Relaxed crystal structures

Ca2FeO3Cl (P4/nmm), relaxed in r2SCAN:
{"group": "P4/nmm", "origin": 2, "cell": {"a": 3.809, "c": 13.839}, "sites": [["Ca", "2c", 0.75, 0.75, 0.0935], ["Ca", "2c", 0.75, 0.75, 0.3367], ["Fe", "2c", 0.25, 0.25, 0.204], ["O", "4f", 0.25, 0.75, 0.2292], ["O", "2c", 0.25, 0.25, 0.0676], ["Cl", "2c", 0.25, 0.25, 0.4201]]}

CaFeOS (P63mc), relaxed in r2SCAN:
{"group": "P6_3mc", "cell": {"a": 3.754, "c": 11.15}, "sites": [["Fe", "2a", 0, 0, 0], ["O", "2a", 0, 0, 0.3335], ["S", "2b", "1/3", "2/3", 0.0821], ["Ca", "2b", "2/3", "1/3", 0.2659]]}

Ca2FeO3Br (P4/nmm), relaxed in r2SCAN:
{"group": "P4/nmm", "origin": 2, "cell": {"a": 3.818, "c": 15.126}, "sites": [["Ca", "2c", 0.75, 0.75, 0.0854], ["Ca", "2c", 0.75, 0.75, 0.3067], ["Fe", "2c", 0.25, 0.25, 0.1866], ["O", "4f", 0.25, 0.75, 0.2091], ["O", "2c", 0.25, 0.25, 0.0618], ["Br", "2c", 0.25, 0.25, 0.3996]]}

CaLaFeO4 (I4mm), relaxed in r2SCAN:
{"group": "I4mm", "cell": {"a": 3.794, "c": 12.612}, "sites": [["Fe", "2a", 0, 0, 0], ["La", "2a", 0, 0, 0.341], ["Ca", "2a", 0, 0, 0.6262], ["O", "4b", 0, 0.5, -0.0204], ["O", "2a", 0, 0, 0.1537], ["O", "2a", 0, 0, 0.804]]}

Ca2FePt7P3 (I-4m2), relaxed in r2SCAN:
{"group": "I-4m2", "cell": {"a": 4.011, "c": 26.926}, "sites": [["Fe", "2a", 0, 0, 0], ["Pt", "2b", 0, 0, 0.5], ["Pt", "4f", 0, 0.5, 0.0711], ["Pt", "4f", 0, 0.5, 0.9273], ["Pt", "4e", 0, 0, 0.2935], ["P", "4e", 0, 0, 0.3782], ["P", "2c", 0, 0.5, 0.25], ["Ca", "4e", 0, 0, 0.1656]]}

Ca7FeTe8 (P3m1), relaxed in r2SCAN:
{"group": "P3m1", "cell": {"a": 4.498, "c": 29.244}, "sites": [["Te", "1a", 0, 0, 0], ["Ca", "1c", "2/3", "1/3", 0.0592], ["Te", "1b", "1/3", "2/3", 0.1238], ["Ca", "1a", 0, 0, 0.1857], ["Te", "1c", "2/3", "1/3", 0.2501], ["Ca", "1b", "1/3", "2/3", 0.3119], ["Te", "1a", 0, 0, 0.3763], ["Ca", "1c", "2/3", "1/3", 0.4382], ["Te", "1b", "1/3", "2/3", 0.5026], ["Ca", "1a", 0, 0, 0.5645], ["Te", "1c", "2/3", "1/3", 0.6289], ["Ca", "1b", "1/3", "2/3", 0.6908], ["Te", "1a", 0, 0, 0.7552], ["Ca", "1c", "2/3", "1/3", 0.817], ["Te", "1b", "1/3", "2/3", 0.8834], ["Fe", "1a", 0, 0, 0.9147]]}

Ca8YFe (P-3m1), relaxed in r2SCAN:
{"group": "P-3m1", "cell": {"a": 3.914, "c": 58.803}, "sites": [["Fe", "2d", "1/3", "2/3", 0.0002], ["Y", "2c", 0, 0, 0.0322], ["Ca", "2d", "1/3", "2/3", 0.0871], ["Ca", "2d", "2/3", "1/3", 0.1424], ["Ca", "2c", 0, 0, 0.1974], ["Ca", "2d", "1/3", "2/3", 0.2523], ["Ca", "2d", "2/3", "1/3", 0.3071], ["Ca", "2c", 0, 0, 0.362], ["Ca", "2d", "1/3", "2/3", 0.417], ["Ca", "2d", "2/3", "1/3", 0.4721]]}

Sr7CaYFe (R-3m), relaxed in r2SCAN:
{"group": "R-3m", "cell": {"a": 4.231, "c": 188.303}, "sites": [["Fe", "6c", 0, 0, 0.3334], ["Y", "6c", 0, 0, 0.0091], ["Ca", "6c", 0, 0, 0.3587], ["Sr", "6c", 0, 0, 0.7099], ["Sr", "6c", 0, 0, 0.0622], ["Sr", "6c", 0, 0, 0.4144], ["Sr", "6c", 0, 0, 0.7667], ["Sr", "6c", 0, 0, 0.119], ["Sr", "6c", 0, 0, 0.4713], ["Sr", "6c", 0, 0, 0.8237]]}

K7CaYFe (R-3m), relaxed in r2SCAN:
{"group": "R-3m", "cell": {"a": 4.39, "c": 205.799}, "sites": [["Fe", "6c", 0, 0, 0.3336], ["Y", "6c", 0, 0, 0.0079], ["Ca", "6c", 0, 0, 0.3552], ["K", "6c", 0, 0, 0.7061], ["K", "6c", 0, 0, 0.0592], ["K", "6c", 0, 0, 0.4121], ["K", "6c", 0, 0, 0.765], ["K", "6c", 0, 0, 0.1178], ["K", "6c", 0, 0, 0.4707], ["K", "6c", 0, 0, 0.8236]]}

Ba7CaYFe (R-3m), relaxed in r2SCAN:
{"group": "R-3m", "cell": {"a": 4.394, "c": 194.322}, "sites": [["Fe", "6c", 0, 0, 0.3337], ["Y", "6c", 0, 0, 0.0084], ["Ca", "6c", 0, 0, 0.3565], ["Ba", "6c", 0, 0, 0.707], ["Ba", "6c", 0, 0, 0.06], ["Ba", "6c", 0, 0, 0.4128], ["Ba", "6c", 0, 0, 0.7658], ["Ba", "6c", 0, 0, 0.1185], ["Ba", "6c", 0, 0, 0.4711], ["Ba", "6c", 0, 0, 0.8237]]}

Ba7CaYFe (R-3m), relaxed in r2SCAN:
{"group": "R-3m", "cell": {"a": 4.449, "c": 190.097}, "sites": [["Ba", "6c", 0, 0, 0.0877], ["Ba", "6c", 0, 0, 0.1261], ["Ba", "6c", 0, 0, 0.2265], ["Ba", "6c", 0, 0, 0.2651], ["Ba", "6c", 0, 0, 0.3045], ["Ba", "6c", 0, 0, 0.343], ["Ba", "6c", 0, 0, 0.3815], ["Ca", "6c", 0, 0, 0.1897], ["Y", "6c", 0, 0, 0.4915], ["Fe", "6c", 0, 0, 0.167]]}

Ba7CaYFe (P-3m1), relaxed in r2SCAN:
{"group": "P-3m1", "cell": {"a": 4.444, "c": 63.184}, "sites": [["Fe", "2d", "1/3", "2/3", 0.0011], ["Y", "2c", 0, 0, 0.0255], ["Ca", "2d", "1/3", "2/3", 0.0695], ["Ba", "2d", "2/3", "1/3", 0.1221], ["Ba", "2d", "1/3", "2/3", 0.1815], ["Ba", "2d", "2/3", "1/3", 0.2394], ["Ba", "2d", "1/3", "2/3", 0.2974], ["Ba", "2d", "2/3", "1/3", 0.3551], ["Ba", "2d", "1/3", "2/3", 0.4131], ["Ba", "2d", "2/3", "1/3", 0.471]]}
